Relaxed structures: I-42d AgAlS2(101) on P42/mnm MgF2(110)

3 cells of AgAlS2(101) on 5 of MgF2(110), with [11-1] along [1-10]; the film is strained by +1.9% and −4.3% in the plane and +1.7% along its normal. The learned potential PET-MAD placed the film on the substrate, for up to three pairs of terminations. DFT then relaxed up to 6 Å on each side of the interface, with the rest of the substrate held and the rest of the film rigid, and the same atoms of each slab alone.

The interface (24 Ag, 24 Al, 120 F, 60 Mg and 48 S atoms), relaxed in r2SCAN+rVV10:
276
Lattice="0 6.4861 0 -15.1333 0 0 0 0 53.76" pbc="T T F"
F -12.109 0.006 7.235
F -9.083 0.006 7.235
F -6.056 0.006 7.235
F -3.029 0.006 7.235
F -0.003 0.006 7.235
Mg -13.622 0.001 8.385
Mg -10.595 0.001 8.385
Mg -7.568 0.001 8.385
Mg -4.542 0.001 8.385
Mg -1.515 0.001 8.385
F -13.618 2.018 8.433
F -10.592 2.018 8.433
F -7.565 2.018 8.433
F -4.538 2.018 8.433
F -1.512 2.018 8.433
F -13.618 4.469 8.422
F -10.591 4.469 8.422
F -7.565 4.469 8.422
F -4.538 4.469 8.422
F -1.511 4.469 8.422
Mg -15.132 3.244 8.64
Mg -12.105 3.244 8.64
Mg -9.078 3.244 8.64
Mg -6.052 3.244 8.64
Mg -3.025 3.244 8.64
F -12.109 6.482 9.791
F -9.082 6.482 9.791
F -6.055 6.482 9.791
F -3.029 6.482 9.791
F -0.002 6.482 9.791
F -12.107 3.248 10.547
F -9.08 3.248 10.547
F -6.053 3.248 10.547
F -3.027 3.248 10.547
F 0 3.248 10.547
Mg -12.106 0 11.764
Mg -9.08 0 11.764
Mg -6.053 0 11.764
Mg -3.026 0 11.764
Mg 0 0 11.764
F -13.62 1.288 11.797
F -10.593 1.288 11.797
F -7.566 1.288 11.797
F -4.54 1.288 11.797
F -1.513 1.288 11.797
Mg -13.62 3.245 11.845
Mg -10.593 3.245 11.845
Mg -7.567 3.245 11.845
Mg -4.54 3.245 11.845
Mg -1.513 3.245 11.845
F -13.619 5.201 11.802
F -10.593 5.201 11.802
F -7.566 5.201 11.802
F -4.539 5.201 11.802
F -1.513 5.201 11.802
F -12.107 3.243 13.095
F -9.08 3.243 13.095
F -6.053 3.243 13.095
F -3.027 3.243 13.095
F 0 3.243 13.095
F -12.107 0 13.779
F -9.08 0 13.779
F -6.053 0 13.779
F -3.027 0 13.779
F 0 0 13.779
Mg -13.62 0 15.058
Mg -10.593 0 15.058
Mg -7.567 0 15.058
Mg -4.54 0 15.058
Mg -1.513 0 15.058
F -13.62 1.963 15.058
F -10.593 1.963 15.058
F -7.567 1.963 15.058
F -4.54 1.963 15.058
F -1.513 1.963 15.058
Mg -12.107 3.243 15.058
Mg -9.08 3.243 15.058
Mg -6.053 3.243 15.058
Mg -3.027 3.243 15.058
Mg 0 3.243 15.058
F -13.62 4.523 15.058
F -10.593 4.523 15.058
F -7.567 4.523 15.058
F -4.54 4.523 15.058
F -1.513 4.523 15.058
F -12.107 0 16.338
F -9.08 0 16.338
F -6.053 0 16.338
F -3.027 0 16.338
F 0 0 16.338
F -12.107 3.243 17.022
F -9.08 3.243 17.022
F -6.053 3.243 17.022
F -3.027 3.243 17.022
F 0 3.243 17.022
Mg -12.107 0 18.301
Mg -9.08 0 18.301
Mg -6.053 0 18.301
Mg -3.027 0 18.301
Mg 0 0 18.301
F -13.62 1.28 18.301
F -10.593 1.28 18.301
F -7.567 1.28 18.301
F -4.54 1.28 18.301
F -1.513 1.28 18.301
Mg -13.62 3.243 18.301
Mg -10.593 3.243 18.301
Mg -7.567 3.243 18.301
Mg -4.54 3.243 18.301
Mg -1.513 3.243 18.301
F -13.62 5.206 18.301
F -10.593 5.206 18.301
F -7.567 5.206 18.301
F -4.54 5.206 18.301
F -1.513 5.206 18.301
F -12.107 3.243 19.581
F -9.08 3.243 19.581
F -6.053 3.243 19.581
F -3.027 3.243 19.581
F 0 3.243 19.581
F -12.107 0 20.265
F -9.08 0 20.265
F -6.053 0 20.265
F -3.027 0 20.265
F 0 0 20.265
Mg -10.578 0.003 21.524
F -13.617 1.954 21.54
F -10.584 1.966 21.549
Mg -0.001 3.232 21.52
Mg -9.076 3.257 21.547
F -13.614 4.514 21.546
F -10.61 4.527 21.548
F -7.564 4.537 21.537
Mg -13.635 6.475 21.534
Mg -4.535 6.478 21.528
Mg -7.576 0.007 21.559
F -7.565 1.964 21.567
F -4.544 1.954 21.581
F -1.533 1.953 21.584
Mg -12.104 3.232 21.558
Mg -3.044 3.235 21.608
Mg -6.054 3.252 21.586
F -4.532 4.521 21.551
F -1.525 4.51 21.58
Mg -1.515 6.475 21.577
F -12.097 0.036 22.762
F -6.035 6.47 22.826
F -3.05 6.442 22.865
F -15.131 6.467 22.863
F -9.099 6.465 22.869
F -15.105 3.198 23.454
F -9.095 3.315 23.488
F -12.1 3.216 23.571
F -3.075 3.218 23.647
F -6.045 3.315 23.553
Mg -12.12 0.016 24.65
F -13.567 5.184 24.6
Mg -6.061 0.065 24.738
F -7.625 1.264 24.712
F -1.472 1.129 24.805
F -10.7 1.338 24.837
Mg -1.418 3.123 24.761
Mg -13.644 3.212 24.796
Mg -10.584 3.324 24.829
F -10.63 5.304 24.832
Mg -3.004 6.401 24.835
Mg -9.121 0.063 24.888
F -13.577 1.228 24.878
F -4.477 1.211 24.948
Mg -7.626 3.276 24.88
F -1.532 5.11 24.888
Mg -15.1 6.37 24.9
Mg -4.611 3.214 25.049
F -4.571 5.21 24.984
F -7.536 5.302 25.024
F -6.205 2.861 26.021
F -15.091 3.044 25.986
F -9.159 3.37 25.998
F -2.669 2.899 26.211
F -12.185 3.764 26.224
S -14.492 5.623 27.407
S -9.492 0.855 27.567
S -4.502 3.934 27.95
Al -12.858 4.136 27.872
S -2.69 0.335 27.998
Al -2.772 2.594 27.97
S -13.024 1.99 28.401
S -7.992 4.174 28.565
Al -7.996 6.332 28.789
Al -0.958 5.663 28.976
Al -11.185 0.93 29.075
Al -6.092 3.277 29.287
S -1.39 3.484 29.464
S -11.69 5.236 29.459
S -6.296 1.01 29.568
Ag -4.052 6.295 30.125
Ag -14.519 2.248 30.396
Ag -9.665 4.134 30.466
S -10.288 1.741 31.012
S -0.243 6.389 31.002
S -5.184 4.115 31.156
Ag -7.935 0.813 31.485
Ag -2.892 2.996 31.473
Ag -13.177 5.252 31.521
S -3.422 0.69 32.496
S -8.475 5.015 32.528
S -13.475 2.92 32.566
Al -11.543 1.831 32.908
Al -6.498 3.993 32.908
Al -1.454 6.155 32.908
S -6.764 1.852 33.544
S -1.719 4.014 33.544
S -11.808 6.176 33.544
Al -4.942 0.692 34.199
Al -15.031 2.854 34.199
Al -9.986 5.016 34.199
S -0.425 0.715 34.606
S -10.514 2.877 34.606
S -5.469 5.039 34.606
Ag -8.417 1.73 35.455
Ag -3.372 3.892 35.455
Ag -13.461 6.054 35.455
S -4.071 1.532 36.1
S -14.16 3.694 36.1
S -9.116 5.856 36.1
Ag -1.849 0.462 36.681
Ag -11.938 2.624 36.681
Ag -6.894 4.786 36.681
S -12.328 0.299 37.61
S -7.283 2.461 37.61
S -2.239 4.623 37.61
Al -5.309 1.445 37.985
Al -0.265 3.607 37.985
Al -10.354 5.769 37.985
S -0.53 1.466 38.62
S -10.619 3.628 38.62
S -5.575 5.79 38.62
Al -13.842 0.306 39.275
Al -8.797 2.468 39.275
Al -3.753 4.63 39.275
S -9.325 0.329 39.682
S -4.28 2.491 39.682
S -14.369 4.653 39.682
Ag -2.183 1.344 40.531
Ag -12.272 3.506 40.531
Ag -7.228 5.668 40.531
S -12.971 1.146 41.176
S -7.927 3.308 41.176
S -2.882 5.47 41.176
Ag -10.779 0.006 41.725
Ag -5.734 2.168 41.725
Ag -0.69 4.33 41.725
S -1.066 2.037 42.712
S -11.155 4.199 42.712
S -6.111 6.361 42.712
Al -14.215 1.036 43.053
Al -9.171 3.198 43.053
Al -4.126 5.36 43.053
S -9.404 1.033 43.644
S -4.36 3.195 43.644
S -14.449 5.357 43.644
Al -2.537 2.094 44.467
Al -12.625 4.255 44.467
Al -7.581 6.418 44.467
S -13.061 2.027 44.724
S -8.017 4.189 44.724
S -2.972 6.351 44.724
Ag -11.16 0.388 45.252
Ag -6.116 2.55 45.252
Ag -1.071 4.713 45.252
Ag -4.937 0.035 46.029
Ag -15.026 2.197 46.029
Ag -9.981 4.359 46.029
S -7.143 0.682 46.506
S -2.098 2.844 46.506
S -12.187 5.006 46.506

The strained slab of I-42d AgAlS2(101) alone (24 Ag, 24 Al and 48 S atoms), relaxed in r2SCAN+rVV10:
96
Lattice="0 6.4861 0 -15.1333 0 0 0 0 32" pbc="T T F"
S -9.609 0.988 6.491
S -4.564 3.15 6.491
S -14.653 5.312 6.491
S -12.984 2.039 7.226
S -7.94 4.201 7.226
S -2.895 6.363 7.226
Al -3.009 2.051 7.499
Al -13.098 4.213 7.499
Al -8.053 6.375 7.499
Al -11.16 1.021 8.066
Al -6.115 3.182 8.066
Al -1.071 5.344 8.066
S -6.548 1.006 8.655
S -1.503 3.168 8.655
S -11.592 5.331 8.655
Ag -14.423 2.037 9.273
Ag -9.378 4.199 9.273
Ag -4.334 6.361 9.273
S -10.365 1.914 10.003
S -5.321 4.076 10.002
S -0.276 6.237 10.002
Ag -8.17 0.816 10.584
Ag -3.125 2.978 10.584
Ag -13.214 5.14 10.584
S -3.455 0.637 11.528
S -13.544 2.799 11.528
S -8.5 4.961 11.528
Al -11.572 1.781 11.9
Al -6.528 3.943 11.9
Al -1.483 6.105 11.9
S -6.794 1.803 12.536
S -1.749 3.965 12.536
S -11.838 6.127 12.536
Al -4.972 0.642 13.191
Al -15.061 2.804 13.191
Al -10.016 4.966 13.191
S -0.455 0.665 13.598
S -10.544 2.827 13.598
S -5.499 4.989 13.598
Ag -8.446 1.68 14.447
Ag -3.402 3.842 14.447
Ag -13.491 6.005 14.447
S -4.101 1.482 15.092
S -14.19 3.644 15.092
S -9.145 5.806 15.092
Ag -1.879 0.413 15.673
Ag -11.968 2.575 15.673
Ag -6.924 4.737 15.673
S -12.357 0.249 16.602
S -7.313 2.411 16.602
S -2.268 4.573 16.602
Al -5.339 1.395 16.976
Al -0.294 3.558 16.976
Al -10.383 5.72 16.976
S -0.56 1.417 17.612
S -10.649 3.579 17.612
S -5.605 5.741 17.612
Al -13.872 0.256 18.267
Al -8.827 2.418 18.267
Al -3.783 4.58 18.267
S -9.355 0.279 18.674
S -4.31 2.441 18.674
S -14.399 4.603 18.674
Ag -2.213 1.295 19.523
Ag -12.302 3.457 19.523
Ag -7.257 5.619 19.523
S -13.001 1.096 20.168
S -7.957 3.258 20.168
S -2.912 5.42 20.168
Ag -5.764 2.119 20.717
Ag -0.72 4.281 20.717
Ag -10.809 6.443 20.717
S -1.096 1.988 21.703
S -11.185 4.15 21.703
S -6.141 6.312 21.703
Al -14.245 0.986 22.045
Al -9.2 3.148 22.045
Al -4.156 5.31 22.045
S -9.434 0.984 22.636
S -4.39 3.146 22.636
S -14.479 5.308 22.636
Al -2.566 2.044 23.459
Al -12.655 4.206 23.459
Al -7.611 6.368 23.459
S -13.091 1.978 23.716
S -8.046 4.139 23.716
S -3.002 6.302 23.716
Ag -11.19 0.339 24.244
Ag -6.146 2.501 24.244
Ag -1.101 4.663 24.244
Ag -15.056 2.148 25.021
Ag -10.011 4.31 25.021
Ag -4.967 6.472 25.021
S -7.173 0.632 25.498
S -2.128 2.794 25.498
S -12.217 4.956 25.498

The interface (24 Ag, 24 Al, 120 F, 60 Mg and 48 S atoms), relaxed in r2SCAN+rVV10:
276
Lattice="0 6.4861 0 -15.1333 0 0 0 0 53.76" pbc="T T F"
F -12.109 0.006 7.153
F -9.083 0.006 7.153
F -6.056 0.006 7.153
F -3.029 0.006 7.153
F -0.003 0.006 7.153
Mg -13.622 0.001 8.304
Mg -10.595 0.001 8.304
Mg -7.568 0.001 8.304
Mg -4.542 0.001 8.304
Mg -1.515 0.001 8.304
F -13.618 4.469 8.34
F -10.591 4.469 8.34
F -7.565 4.469 8.34
F -4.538 4.469 8.34
F -1.511 4.469 8.34
F -13.618 2.018 8.352
F -10.592 2.018 8.352
F -7.565 2.018 8.352
F -4.538 2.018 8.352
F -1.512 2.018 8.352
Mg -15.132 3.244 8.559
Mg -12.105 3.244 8.559
Mg -9.078 3.244 8.559
Mg -6.052 3.244 8.559
Mg -3.025 3.244 8.559
F -12.109 6.482 9.71
F -9.082 6.482 9.71
F -6.055 6.482 9.71
F -3.029 6.482 9.71
F -0.002 6.482 9.71
F -12.107 3.248 10.466
F -9.08 3.248 10.466
F -6.053 3.248 10.466
F -3.027 3.248 10.466
F 0 3.248 10.466
Mg -12.106 0 11.683
Mg -9.08 0 11.683
Mg -6.053 0 11.683
Mg -3.026 0 11.683
Mg 0 0 11.683
F -13.62 1.288 11.715
F -10.593 1.288 11.715
F -7.566 1.288 11.715
F -4.54 1.288 11.715
F -1.513 1.288 11.715
F -13.619 5.201 11.721
F -10.593 5.201 11.721
F -7.566 5.201 11.721
F -4.539 5.201 11.721
F -1.513 5.201 11.721
Mg -13.62 3.245 11.763
Mg -10.593 3.245 11.763
Mg -7.567 3.245 11.763
Mg -4.54 3.245 11.763
Mg -1.513 3.245 11.763
F -12.107 3.243 13.014
F -9.08 3.243 13.014
F -6.053 3.243 13.014
F -3.027 3.243 13.014
F 0 3.243 13.014
F -12.107 0 13.697
F -9.08 0 13.697
F -6.053 0 13.697
F -3.027 0 13.697
F 0 0 13.697
Mg -13.62 0 14.977
Mg -10.593 0 14.977
Mg -7.567 0 14.977
Mg -4.54 0 14.977
Mg -1.513 0 14.977
F -13.62 1.963 14.977
F -10.593 1.963 14.977
F -7.567 1.963 14.977
F -4.54 1.963 14.977
F -1.513 1.963 14.977
Mg -12.107 3.243 14.977
Mg -9.08 3.243 14.977
Mg -6.053 3.243 14.977
Mg -3.027 3.243 14.977
Mg 0 3.243 14.977
F -13.62 4.523 14.977
F -10.593 4.523 14.977
F -7.567 4.523 14.977
F -4.54 4.523 14.977
F -1.513 4.523 14.977
F -12.107 0 16.256
F -9.08 0 16.256
F -6.053 0 16.256
F -3.027 0 16.256
F 0 0 16.256
F -12.107 3.243 16.94
F -9.08 3.243 16.94
F -6.053 3.243 16.94
F -3.027 3.243 16.94
F 0 3.243 16.94
Mg -12.107 0 18.22
Mg -9.08 0 18.22
Mg -6.053 0 18.22
Mg -3.027 0 18.22
Mg 0 0 18.22
F -13.62 1.28 18.22
F -10.593 1.28 18.22
F -7.567 1.28 18.22
F -4.54 1.28 18.22
F -1.513 1.28 18.22
Mg -13.62 3.243 18.22
Mg -10.593 3.243 18.22
Mg -7.567 3.243 18.22
Mg -4.54 3.243 18.22
Mg -1.513 3.243 18.22
F -13.62 5.206 18.22
F -10.593 5.206 18.22
F -7.567 5.206 18.22
F -4.54 5.206 18.22
F -1.513 5.206 18.22
F -12.107 3.243 19.5
F -9.08 3.243 19.5
F -6.053 3.243 19.5
F -3.027 3.243 19.5
F 0 3.243 19.5
F -12.107 0 20.183
F -9.08 0 20.183
F -6.053 0 20.183
F -3.027 0 20.183
F 0 0 20.183
Mg -13.621 0.005 21.432
Mg -4.528 0.008 21.466
Mg -1.527 0.009 21.474
F -13.62 1.962 21.453
F -10.592 1.957 21.466
F -7.567 1.958 21.46
F -4.537 1.965 21.457
F -1.513 1.967 21.468
Mg -15.131 3.25 21.483
Mg -12.107 3.242 21.491
Mg -9.076 3.235 21.495
Mg -6.052 3.241 21.498
Mg -3.03 3.249 21.492
F -13.614 4.532 21.465
F -10.584 4.524 21.486
F -7.571 4.525 21.485
F -4.545 4.533 21.48
F -1.516 4.536 21.477
Mg -10.582 6.484 21.462
Mg -7.574 6.485 21.457
F -15.12 0.018 22.732
F -6.057 0.017 22.72
F -12.11 6.484 22.731
F -9.082 0.02 22.787
F -3.029 0.029 22.798
F -12.107 3.212 23.448
F -15.12 3.26 23.439
F -9.063 3.186 23.471
F -6.057 3.196 23.47
F -3.041 3.249 23.451
Mg -0.005 0.056 24.648
Mg -6.046 6.448 24.629
Mg -12.101 6.459 24.644
F -7.537 5.171 24.675
Mg -3.049 0.048 24.824
F -13.598 1.265 24.786
F -4.596 1.263 24.784
F -1.494 1.305 24.833
Mg -10.562 3.193 24.794
Mg -7.547 3.19 24.84
Mg -4.552 3.249 24.841
Mg -1.524 3.319 24.772
F -10.579 5.2 24.764
F -4.556 5.237 24.766
F -13.635 5.286 24.843
F -1.51 5.311 24.777
Mg -9.057 6.412 24.776
F -10.607 1.182 24.892
F -7.535 1.178 24.876
Mg -13.644 3.263 24.85
F -12.056 3.397 25.929
F -9.067 2.987 26.025
F -3.021 3.32 25.986
F -0.062 3.395 25.969
F -6.055 3.275 26.055
S -3.268 0.081 27.52
S -8.445 5.512 27.591
Ag -8.604 1.505 27.909
Ag -2.178 2.182 27.935
S -13.583 1.896 27.959
Ag -12.663 4.122 28.137
Ag -6.441 4.2 28.416
Ag -1.158 6.133 28.758
Ag -11.328 1.758 28.985
S -6.252 1.662 29.202
S -11.504 5.751 29.41
Al -4.345 0.451 29.476
S -1.18 3.667 29.498
Al -9.351 5.037 29.546
Al -14.481 2.358 29.902
S -9.445 2.801 30.137
S -4.688 4.831 30.252
S -14.879 0.287 30.705
Al -7.683 1.526 30.924
Al -2.875 3.668 30.997
Al -12.983 5.643 31.13
S -3.482 1.532 31.299
S -8.41 5.94 31.379
S -13.346 3.472 31.529
Ag -11.081 2.462 32.116
Ag -6.296 4.722 32.218
Ag -1.602 0.475 32.479
S -12.056 0.166 32.906
S -7.012 2.328 32.906
S -1.967 4.49 32.906
Ag -4.79 1.259 33.487
Ag -14.879 3.421 33.487
Ag -9.834 5.583 33.487
S -0.135 1.096 34.415
S -10.223 3.258 34.415
S -5.179 5.42 34.415
Al -13.294 0.08 34.79
Al -8.249 2.242 34.79
Al -3.205 4.404 34.79
S -8.515 0.101 35.426
S -3.471 2.263 35.426
S -13.56 4.425 35.426
Al -1.649 1.102 36.081
Al -11.738 3.264 36.081
Al -6.693 5.426 36.081
S -12.265 1.125 36.487
S -7.221 3.288 36.487
S -2.176 5.45 36.487
Ag -5.123 2.141 37.337
Ag -0.079 4.303 37.337
Ag -10.168 6.465 37.337
S -0.778 1.942 37.982
S -10.867 4.104 37.982
S -5.823 6.266 37.982
Ag -13.69 0.873 38.563
Ag -8.645 3.035 38.563
Ag -3.601 5.197 38.563
S -9.035 0.71 39.492
S -3.99 2.872 39.492
S -14.079 5.034 39.492
Al -2.016 1.856 39.866
Al -12.105 4.018 39.866
Al -7.06 6.18 39.866
S -12.371 1.877 40.502
S -7.326 4.039 40.502
S -2.282 6.201 40.502
Al -10.549 0.716 41.157
Al -5.504 2.879 41.157
Al -0.46 5.04 41.157
S -6.032 0.74 41.564
S -0.988 2.901 41.564
S -11.076 5.064 41.564
Ag -14.046 1.734 42.429
Ag -9.001 3.896 42.429
Ag -3.957 6.058 42.429
S -9.706 1.545 43.07
S -4.662 3.708 43.07
S -14.75 5.87 43.07
Ag -7.387 0.719 43.687
Ag -2.343 2.881 43.687
Ag -12.432 5.043 43.687
S -2.739 0.473 44.459
S -12.828 2.635 44.459
S -7.783 4.797 44.459
Al -10.906 1.482 45.013
Al -5.862 3.644 45.013
Al -0.817 5.806 45.013
Al -4.605 0.138 45.577
Al -14.694 2.3 45.577
Al -9.65 4.462 45.577
S -6.251 1.574 45.781
S -1.207 3.736 45.781
S -11.296 5.898 45.781
S -14.897 0.423 46.609
S -9.853 2.586 46.609
S -4.808 4.747 46.609

The strained slab of I-42d AgAlS2(101) alone (24 Ag, 24 Al and 48 S atoms), relaxed in r2SCAN+rVV10:
96
Lattice="0 6.4861 0 -15.1333 0 0 0 0 33.6" pbc="T T F"
S -3.477 0.252 7.281
S -13.566 2.415 7.281
S -8.522 4.576 7.282
Ag -7.443 0.126 7.718
Ag -2.398 2.288 7.718
Ag -12.486 4.451 7.718
Ag -11.425 1.91 8.439
Ag -6.382 4.071 8.439
Ag -1.337 6.234 8.44
S -6.274 1.611 9.127
S -1.23 3.773 9.127
S -11.318 5.936 9.127
Al -4.313 0.431 9.33
Al -14.401 2.593 9.329
Al -9.357 4.755 9.33
S -14.72 0.471 10.069
S -9.677 2.633 10.07
S -4.632 4.795 10.069
Al -7.862 1.456 10.741
Al -2.817 3.617 10.741
Al -12.906 5.78 10.74
S -3.353 1.477 11.111
S -13.442 3.64 11.111
S -8.397 5.801 11.111
Ag -1.244 0.38 11.981
Ag -11.334 2.543 11.982
Ag -6.288 4.704 11.982
S -12.047 0.163 12.625
S -7.003 2.325 12.625
S -1.958 4.487 12.625
Ag -4.781 1.255 13.206
Ag -14.87 3.417 13.206
Ag -9.825 5.579 13.206
S -0.126 1.092 14.135
S -10.215 3.254 14.135
S -5.17 5.416 14.135
Al -13.285 0.076 14.51
Al -8.24 2.238 14.51
Al -3.196 4.4 14.51
S -8.506 0.097 15.145
S -3.462 2.259 15.145
S -13.551 4.421 15.145
Al -1.64 1.099 15.8
Al -11.729 3.261 15.8
Al -6.684 5.423 15.8
S -12.256 1.122 16.207
S -7.212 3.284 16.207
S -2.167 5.446 16.207
Ag -5.115 2.137 17.057
Ag -0.07 4.299 17.057
Ag -10.159 6.461 17.057
S -0.769 1.939 17.702
S -10.858 4.101 17.702
S -5.814 6.263 17.702
Ag -13.681 0.869 18.283
Ag -8.636 3.031 18.283
Ag -3.592 5.193 18.283
S -9.026 0.706 19.212
S -3.981 2.868 19.212
S -14.07 5.03 19.212
Al -2.007 1.852 19.586
Al -12.096 4.014 19.586
Al -7.052 6.176 19.586
S -12.362 1.874 20.222
S -7.317 4.035 20.222
S -2.273 6.198 20.222
Al -10.54 0.713 20.877
Al -5.495 2.875 20.877
Al -0.451 5.037 20.877
S -6.023 0.736 21.284
S -0.979 2.898 21.284
S -11.067 5.06 21.284
Ag -14.037 1.73 22.149
Ag -8.992 3.892 22.149
Ag -3.948 6.054 22.149
S -9.697 1.542 22.79
S -4.653 3.704 22.79
S -14.741 5.866 22.79
Ag -7.378 0.715 23.407
Ag -2.334 2.877 23.407
Ag -12.423 5.039 23.407
S -2.73 0.47 24.178
S -12.819 2.632 24.178
S -7.774 4.794 24.178
Al -10.897 1.478 24.733
Al -5.853 3.64 24.733
Al -0.808 5.802 24.733
Al -4.596 0.135 25.297
Al -14.685 2.297 25.297
Al -9.641 4.459 25.297
S -6.242 1.57 25.5
S -1.198 3.732 25.5
S -11.287 5.894 25.5
S -14.888 0.42 26.329
S -9.844 2.582 26.329
S -4.799 4.744 26.329
